Relaxed structures from a DFT study of vanadium on Mo's site beside O on S's site in free-standing monolayer 2H-MoS2

They can include metastable forms and reference structures, such as a clean host or a free molecule. Learned potentials proposed many of the starting structures, and made any amorphous part.

A slab (Mo80OS161V, net moment 1 μB), relaxed in r2SCAN+rVV10:
243
Lattice="28.5506 0 0 -14.2753 24.7256 0 0 0 19" pbc="T T F"
S 0 1.806 7.826
S 3.171 1.841 7.977
S 6.343 1.834 8.029
S 9.517 1.834 8.049
S 19.034 1.834 8.049
S 22.208 1.835 8.029
S 25.38 1.841 7.977
S -1.595 4.57 7.974
S 1.595 4.57 7.974
S 4.764 4.581 8.018
S 7.933 4.58 8.044
S 20.618 4.58 8.044
S 23.786 4.581 8.018
S -3.175 7.324 8.021
S 0 7.334 8.002
S 3.175 7.324 8.021
S 6.347 7.327 8.042
S 22.203 7.326 8.042
S -4.76 10.072 8.044
S -1.588 10.076 8.033
S 1.588 10.076 8.033
S 4.76 10.072 8.044
S -3.174 12.821 8.048
S 0 12.822 8.045
S 3.174 12.821 8.048
S -9.516 18.315 8.048
S 9.516 18.315 8.048
S 12.69 18.318 8.046
S 15.861 18.318 8.046
S -11.097 21.063 8.03
S -7.923 21.059 8.038
S -4.754 21.062 8.049
S 4.754 21.062 8.049
S 7.923 21.059 8.038
S 11.097 21.063 8.03
S 14.275 21.071 8.026
S -12.722 23.83 8.026
S -9.506 23.806 8.011
S -6.338 23.81 8.039
S 6.338 23.81 8.039
S 9.506 23.806 8.011
S 12.722 23.83 8.026
S 12.689 1.834 8.058
S 15.861 1.834 8.058
S 11.104 4.58 8.057
S 14.275 4.581 8.061
S 17.447 4.58 8.057
S 9.518 7.327 8.056
S 12.69 7.327 8.062
S 15.861 7.327 8.062
S 19.032 7.327 8.056
S 7.932 10.073 8.054
S 11.104 10.074 8.061
S 14.275 10.074 8.063
S 17.447 10.074 8.061
S 20.618 10.073 8.054
S -6.346 12.82 8.054
S 6.346 12.82 8.054
S 9.518 12.821 8.059
S 12.69 12.822 8.061
S 15.861 12.822 8.061
S 19.032 12.821 8.058
S -7.931 15.567 8.055
S -4.759 15.567 8.054
S -1.586 15.568 8.052
S 1.586 15.568 8.052
S 4.759 15.567 8.053
S 7.931 15.567 8.055
S 11.104 15.569 8.056
S 14.275 15.57 8.056
S 17.447 15.569 8.056
S -6.343 18.314 8.051
S -3.171 18.315 8.054
S 0 18.315 8.054
S 3.171 18.315 8.053
S 6.343 18.314 8.051
S -1.585 21.063 8.055
S 1.585 21.063 8.054
S -3.17 23.811 8.052
S 0 23.812 8.056
S 3.17 23.811 8.052
Mo 3.165 0.012 9.54
Mo 25.385 0.012 9.54
V 0 0.116 9.496
Mo -1.517 2.705 9.473
Mo 1.517 2.705 9.473
Mo 0 5.476 9.529
Mo 6.338 0.003 9.581
Mo 9.514 0.002 9.602
Mo 12.688 0.001 9.611
Mo 15.863 0.001 9.611
Mo 19.037 0.002 9.602
Mo 22.213 0.003 9.581
Mo 4.732 2.748 9.565
Mo 7.92 2.747 9.596
Mo 11.099 2.748 9.61
Mo 14.275 2.748 9.615
Mo 17.452 2.748 9.61
Mo 20.631 2.747 9.597
Mo 23.818 2.748 9.565
Mo -3.162 5.476 9.56
Mo 3.161 5.476 9.56
Mo 6.337 5.49 9.591
Mo 9.512 5.493 9.609
Mo 12.688 5.495 9.616
Mo 15.863 5.495 9.616
Mo 19.038 5.493 9.609
Mo 22.214 5.49 9.591
Mo -4.752 8.233 9.592
Mo -1.583 8.23 9.574
Mo 1.583 8.23 9.574
Mo 4.752 8.233 9.592
Mo 7.927 8.239 9.607
Mo 11.101 8.242 9.616
Mo 14.275 8.242 9.618
Mo 17.45 8.242 9.616
Mo 20.624 8.239 9.607
Mo -6.342 10.985 9.607
Mo -3.171 10.983 9.597
Mo 0 10.983 9.591
Mo 3.17 10.983 9.597
Mo 6.342 10.985 9.607
Mo 9.516 10.989 9.614
Mo 12.689 10.991 9.618
Mo 15.862 10.991 9.618
Mo 19.035 10.989 9.614
Mo -7.93 13.736 9.612
Mo -4.758 13.734 9.607
Mo -1.586 13.733 9.604
Mo 1.586 13.733 9.604
Mo 4.758 13.734 9.607
Mo 7.93 13.736 9.612
Mo 11.103 13.739 9.614
Mo 14.275 13.741 9.615
Mo 17.447 13.739 9.614
Mo -9.518 16.488 9.609
Mo -6.345 16.484 9.609
Mo -3.172 16.483 9.609
Mo 0 16.482 9.609
Mo 3.172 16.483 9.609
Mo 6.345 16.484 9.609
Mo 9.518 16.488 9.608
Mo 12.69 16.491 9.608
Mo 15.861 16.491 9.608
Mo -11.105 19.24 9.596
Mo -7.931 19.234 9.601
Mo -4.759 19.232 9.607
Mo -1.586 19.231 9.61
Mo 1.586 19.231 9.61
Mo 4.759 19.232 9.607
Mo 7.931 19.234 9.601
Mo 11.105 19.24 9.596
Mo 14.275 19.249 9.595
Mo -12.685 21.996 9.57
Mo -9.517 21.987 9.581
Mo -6.345 21.981 9.597
Mo -3.173 21.98 9.608
Mo 0 21.979 9.611
Mo 3.173 21.98 9.608
Mo 6.345 21.981 9.597
Mo 9.517 21.987 9.581
Mo 12.685 21.996 9.57
O 0 1.787 10.496
S -12.751 23.892 11.047
S 12.751 23.892 11.046
S 3.088 1.837 11.086
S 6.311 1.833 11.135
S 22.239 1.833 11.135
S 25.463 1.837 11.086
S -1.547 4.507 11.075
S 1.547 4.507 11.075
S 4.732 4.567 11.129
S 23.819 4.567 11.129
S -3.155 7.298 11.131
S 0 7.29 11.113
S 3.155 7.298 11.131
S -1.582 10.054 11.142
S 1.582 10.054 11.142
S -11.108 21.088 11.136
S -7.937 21.073 11.149
S 7.937 21.073 11.148
S 11.108 21.088 11.136
S 14.275 21.1 11.133
S -9.541 23.827 11.123
S -6.358 23.816 11.149
S 6.358 23.815 11.149
S 9.541 23.827 11.122
S 9.503 1.832 11.159
S 12.685 1.832 11.168
S 15.866 1.832 11.168
S 19.048 1.832 11.158
S 7.915 4.575 11.155
S 11.096 4.578 11.168
S 14.275 4.579 11.171
S 17.454 4.578 11.168
S 20.635 4.575 11.155
S 6.331 7.317 11.153
S 9.509 7.323 11.166
S 12.687 7.326 11.173
S 15.864 7.326 11.172
S 19.041 7.323 11.166
S 22.219 7.317 11.153
S -4.75 10.061 11.154
S 4.75 10.061 11.154
S 7.925 10.069 11.165
S 11.1 10.073 11.172
S 14.275 10.075 11.174
S 17.451 10.073 11.171
S 20.626 10.069 11.165
S -6.341 12.816 11.164
S -3.17 12.812 11.158
S 0 12.809 11.155
S 3.169 12.812 11.158
S 6.341 12.817 11.164
S 9.515 12.822 11.169
S 12.689 12.825 11.171
S 15.862 12.825 11.171
S 19.035 12.822 11.169
S -7.931 15.571 11.165
S -4.758 15.566 11.164
S -1.586 15.563 11.163
S 1.586 15.563 11.162
S 4.758 15.566 11.164
S 7.931 15.571 11.165
S 11.104 15.576 11.166
S 14.275 15.578 11.166
S 17.447 15.576 11.166
S -9.52 18.326 11.157
S -6.347 18.319 11.161
S -3.174 18.315 11.164
S 0 18.314 11.165
S 3.174 18.315 11.164
S 6.347 18.319 11.161
S 9.52 18.326 11.157
S 12.691 18.333 11.155
S 15.859 18.333 11.155
S -4.763 21.066 11.16
S -1.588 21.063 11.165
S 1.588 21.063 11.165
S 4.763 21.066 11.159
S -3.178 23.812 11.163
S 0 23.811 11.167
S 3.178 23.812 11.163

A slab (Mo35OS71V, charge -1), relaxed in rev-vdW-DF2:
108
Lattice="19.0201 0 0 -9.5101 16.4719 0 0 0 19" pbc="T T F"
S 0 1.789 7.834
S 3.164 1.84 7.974
S 6.335 1.832 8.017
S 9.51 1.832 8.027
S 12.685 1.832 8.015
S 15.857 1.841 7.972
S -1.589 4.559 7.974
S 1.59 4.559 7.975
S 4.757 4.578 8.012
S 7.925 4.576 8.03
S 11.095 4.577 8.029
S 14.263 4.578 8.01
S -3.171 7.316 8.015
S 0 7.323 7.999
S 3.171 7.315 8.016
S 6.34 7.323 8.029
S 9.51 7.323 8.034
S 12.679 7.323 8.028
S -4.758 10.067 8.026
S -1.586 10.066 8.019
S 1.586 10.065 8.019
S 4.758 10.067 8.025
S 7.925 10.069 8.029
S 11.095 10.069 8.029
S -6.348 12.819 8.014
S -3.172 12.81 8.02
S 0 12.811 8.021
S 3.171 12.81 8.019
S 6.348 12.818 8.013
S 9.51 12.812 8.01
S -7.974 15.579 8.002
S -4.758 15.554 7.998
S -1.586 15.557 8.02
S 1.586 15.557 8.019
S 4.758 15.554 7.996
S 7.975 15.579 8.002
Mo 3.153 0.012 9.542
Mo 15.867 0.013 9.54
V 0 0.093 9.491
Mo -1.512 2.696 9.49
Mo 1.512 2.696 9.49
Mo 0 5.47 9.542
Mo 6.328 -0.001 9.579
Mo 9.51 -0.001 9.589
Mo 12.692 -0.001 9.577
Mo 4.733 2.746 9.571
Mo 7.918 2.743 9.592
Mo 11.102 2.743 9.591
Mo 14.287 2.747 9.569
Mo -3.158 5.472 9.569
Mo 3.158 5.472 9.57
Mo 6.334 5.489 9.592
Mo 9.51 5.49 9.599
Mo 12.686 5.489 9.591
Mo -4.75 8.232 9.591
Mo -1.582 8.227 9.578
Mo 1.582 8.226 9.578
Mo 4.75 8.232 9.592
Mo 7.923 8.239 9.599
Mo 11.097 8.239 9.599
Mo -6.341 10.992 9.592
Mo -3.17 10.981 9.589
Mo 0 10.978 9.586
Mo 3.17 10.981 9.588
Mo 6.341 10.992 9.591
Mo 9.51 10.99 9.592
Mo -4.763 13.734 9.579
Mo -1.587 13.726 9.587
Mo 1.587 13.726 9.586
Mo 4.763 13.734 9.577
Mo 7.939 13.745 9.569
Mo 11.081 13.745 9.57
O 0 1.786 10.54
S 3.091 1.831 11.105
S 6.312 1.828 11.147
S 12.708 1.828 11.145
S 15.928 1.831 11.104
S -1.549 4.502 11.104
S 1.548 4.502 11.105
S 4.733 4.564 11.147
S 14.287 4.564 11.145
S -3.156 7.298 11.146
S 0 7.288 11.133
S 3.156 7.298 11.147
S -6.356 12.84 11.149
S 3.179 12.817 11.15
S 6.355 12.84 11.148
S 9.51 12.839 11.148
S -8.008 15.647 11.073
S -4.79 15.572 11.135
S 1.596 15.559 11.15
S 4.79 15.572 11.133
S 8.008 15.647 11.071
S 9.511 1.828 11.157
S 7.918 4.572 11.161
S 11.103 4.571 11.161
S 6.332 7.319 11.162
S 9.51 7.323 11.166
S 12.688 7.319 11.161
S -4.754 10.068 11.157
S -1.584 10.056 11.151
S 1.584 10.056 11.151
S 4.754 10.069 11.157
S 7.924 10.078 11.161
S 11.096 10.078 11.161
S -3.178 12.817 11.151
S 0 12.81 11.153
S -1.595 15.559 11.151

A slab (Mo80OS161V, charge -1), relaxed in r2SCAN+rVV10:
243
Lattice="28.5506 0 0 -14.2753 24.7256 0 0 0 19" pbc="T T F"
S 0 1.789 7.833
S 3.164 1.841 7.977
S 6.336 1.832 8.026
S 9.511 1.831 8.046
S 19.039 1.831 8.045
S 22.215 1.832 8.025
S 25.387 1.841 7.976
S -1.59 4.56 7.977
S 1.59 4.56 7.978
S 4.758 4.579 8.018
S 7.927 4.577 8.042
S 20.624 4.577 8.042
S 23.793 4.579 8.017
S -3.17 7.318 8.024
S 0 7.326 8.007
S 3.17 7.318 8.025
S 6.342 7.324 8.042
S 22.209 7.325 8.041
S -4.757 10.069 8.044
S -1.586 10.072 8.035
S 1.586 10.072 8.035
S 4.757 10.069 8.044
S -3.172 12.82 8.047
S 0 12.821 8.045
S 3.172 12.82 8.047
S -9.52 18.321 8.045
S -6.345 18.316 8.048
S 6.345 18.316 8.048
S 9.52 18.321 8.045
S 12.689 18.322 8.043
S 15.861 18.322 8.043
S -11.112 21.073 8.024
S -7.933 21.063 8.036
S -4.759 21.062 8.046
S 4.759 21.062 8.045
S 7.933 21.063 8.035
S 11.112 21.073 8.023
S 14.276 21.066 8.018
S -12.74 23.834 8.006
S -9.522 23.807 8.006
S -6.348 23.809 8.036
S -3.174 23.81 8.049
S 3.174 23.809 8.048
S 6.348 23.809 8.035
S 9.522 23.807 8.005
S 12.74 23.834 8.005
S 12.687 1.831 8.053
S 15.863 1.831 8.053
S 11.1 4.578 8.053
S 14.275 4.578 8.055
S 17.45 4.578 8.052
S 9.514 7.325 8.052
S 12.688 7.326 8.057
S 15.862 7.326 8.057
S 19.036 7.325 8.052
S 7.929 10.073 8.052
S 11.102 10.074 8.057
S 14.275 10.075 8.058
S 17.449 10.074 8.056
S 20.621 10.073 8.052
S -6.344 12.82 8.052
S 6.344 12.82 8.052
S 9.516 12.823 8.055
S 12.689 12.824 8.057
S 15.862 12.824 8.057
S 19.034 12.823 8.055
S -7.932 15.57 8.052
S -4.759 15.568 8.051
S -1.586 15.568 8.05
S 1.586 15.568 8.05
S 4.758 15.568 8.051
S 7.931 15.57 8.052
S 11.103 15.573 8.053
S 14.275 15.574 8.053
S 17.447 15.573 8.053
S -3.172 18.315 8.05
S 0 18.315 8.051
S 3.172 18.315 8.05
S -1.586 21.062 8.051
S 1.586 21.062 8.051
S 0 23.81 8.052
Mo 3.151 0.015 9.535
Mo 25.4 0.015 9.534
V 0 0.098 9.48
Mo -1.51 2.695 9.479
Mo 1.51 2.695 9.479
Mo 0 5.469 9.536
Mo 6.327 0 9.578
Mo 9.508 -0.001 9.599
Mo 12.687 -0.001 9.606
Mo 15.864 -0.001 9.606
Mo 19.043 -0.001 9.598
Mo 22.224 0 9.577
Mo 4.731 2.747 9.565
Mo 7.915 2.744 9.594
Mo 11.096 2.745 9.606
Mo 14.275 2.745 9.609
Mo 17.455 2.745 9.605
Mo 20.636 2.744 9.593
Mo 23.82 2.747 9.564
Mo -3.157 5.471 9.564
Mo 3.157 5.471 9.564
Mo 6.333 5.489 9.591
Mo 9.509 5.491 9.605
Mo 12.687 5.493 9.61
Mo 15.864 5.493 9.61
Mo 19.041 5.491 9.604
Mo 22.218 5.489 9.59
Mo -4.749 8.231 9.592
Mo -1.582 8.228 9.577
Mo 1.582 8.228 9.577
Mo 4.748 8.231 9.593
Mo 7.924 8.238 9.604
Mo 11.099 8.241 9.611
Mo 14.275 8.242 9.612
Mo 17.451 8.241 9.61
Mo 20.627 8.238 9.604
Mo -6.34 10.985 9.605
Mo -3.169 10.983 9.597
Mo 0 10.982 9.593
Mo 3.169 10.983 9.597
Mo 6.34 10.985 9.605
Mo 9.514 10.989 9.61
Mo 12.688 10.991 9.612
Mo 15.863 10.991 9.612
Mo 19.037 10.989 9.61
Mo -7.929 13.738 9.608
Mo -4.757 13.735 9.605
Mo -1.585 13.733 9.603
Mo 1.585 13.733 9.603
Mo 4.757 13.735 9.606
Mo 7.929 13.738 9.608
Mo 11.102 13.741 9.61
Mo 14.275 13.743 9.611
Mo 17.449 13.741 9.61
Mo -9.518 16.492 9.605
Mo -6.345 16.486 9.606
Mo -3.172 16.483 9.606
Mo 0 16.482 9.606
Mo 3.172 16.483 9.606
Mo 6.345 16.486 9.606
Mo 9.518 16.492 9.605
Mo 12.689 16.494 9.605
Mo 15.862 16.494 9.605
Mo -11.107 19.249 9.594
Mo -7.934 19.237 9.598
Mo -4.76 19.232 9.604
Mo -1.587 19.231 9.606
Mo 1.587 19.231 9.606
Mo 4.76 19.232 9.603
Mo 7.934 19.237 9.598
Mo 11.107 19.249 9.593
Mo 14.275 19.246 9.592
Mo -9.529 21.989 9.578
Mo -6.351 21.981 9.594
Mo -3.175 21.978 9.604
Mo 0 21.978 9.606
Mo 3.175 21.978 9.603
Mo 6.351 21.981 9.593
Mo 9.529 21.989 9.577
Mo 12.706 22.001 9.565
Mo 15.845 22.001 9.565
O 0 1.785 10.519
S 3.086 1.832 11.087
S 6.306 1.829 11.134
S 22.245 1.829 11.133
S 25.465 1.832 11.086
S -1.545 4.498 11.085
S 1.545 4.498 11.086
S 4.729 4.563 11.131
S 23.821 4.563 11.13
S -3.153 7.294 11.133
S 0 7.285 11.118
S 3.153 7.294 11.134
S -1.582 10.053 11.144
S 1.581 10.053 11.144
S -11.124 21.099 11.136
S -7.947 21.076 11.145
S 7.947 21.077 11.144
S 11.124 21.1 11.136
S 14.275 21.098 11.133
S -9.559 23.829 11.12
S -6.367 23.815 11.145
S 6.367 23.815 11.144
S 9.559 23.829 11.119
S -12.775 23.906 11.054
S 12.775 23.906 11.054
S 9.499 1.83 11.154
S 12.684 1.83 11.162
S 15.867 1.83 11.162
S 19.052 1.829 11.153
S 7.912 4.572 11.152
S 11.095 4.575 11.162
S 14.275 4.576 11.165
S 17.456 4.575 11.162
S 20.638 4.571 11.151
S 6.33 7.315 11.152
S 9.508 7.322 11.162
S 12.686 7.324 11.166
S 15.864 7.324 11.166
S 19.043 7.322 11.161
S 22.221 7.315 11.151
S -4.749 10.06 11.153
S 4.749 10.06 11.153
S 7.924 10.069 11.162
S 11.099 10.073 11.166
S 14.275 10.075 11.167
S 17.451 10.073 11.166
S 20.627 10.069 11.161
S -6.341 12.818 11.161
S -3.169 12.812 11.157
S 0 12.81 11.155
S 3.169 12.813 11.157
S 6.341 12.818 11.161
S 9.514 12.823 11.164
S 12.688 12.826 11.166
S 15.862 12.826 11.166
S 19.036 12.823 11.164
S -7.932 15.574 11.161
S -4.758 15.568 11.161
S -1.586 15.564 11.16
S 1.586 15.564 11.16
S 4.758 15.568 11.161
S 7.932 15.574 11.161
S 11.103 15.579 11.162
S 14.275 15.581 11.162
S 17.447 15.579 11.162
S -9.524 18.332 11.154
S -6.35 18.322 11.158
S -3.175 18.316 11.161
S 0 18.314 11.161
S 3.175 18.316 11.16
S 6.35 18.322 11.157
S 9.524 18.333 11.154
S 12.691 18.337 11.152
S 15.86 18.337 11.152
S -4.767 21.067 11.156
S -1.589 21.063 11.161
S 1.589 21.063 11.16
S 4.768 21.067 11.155
S -3.182 23.81 11.158
S 0 23.809 11.161
S 3.182 23.81 11.157
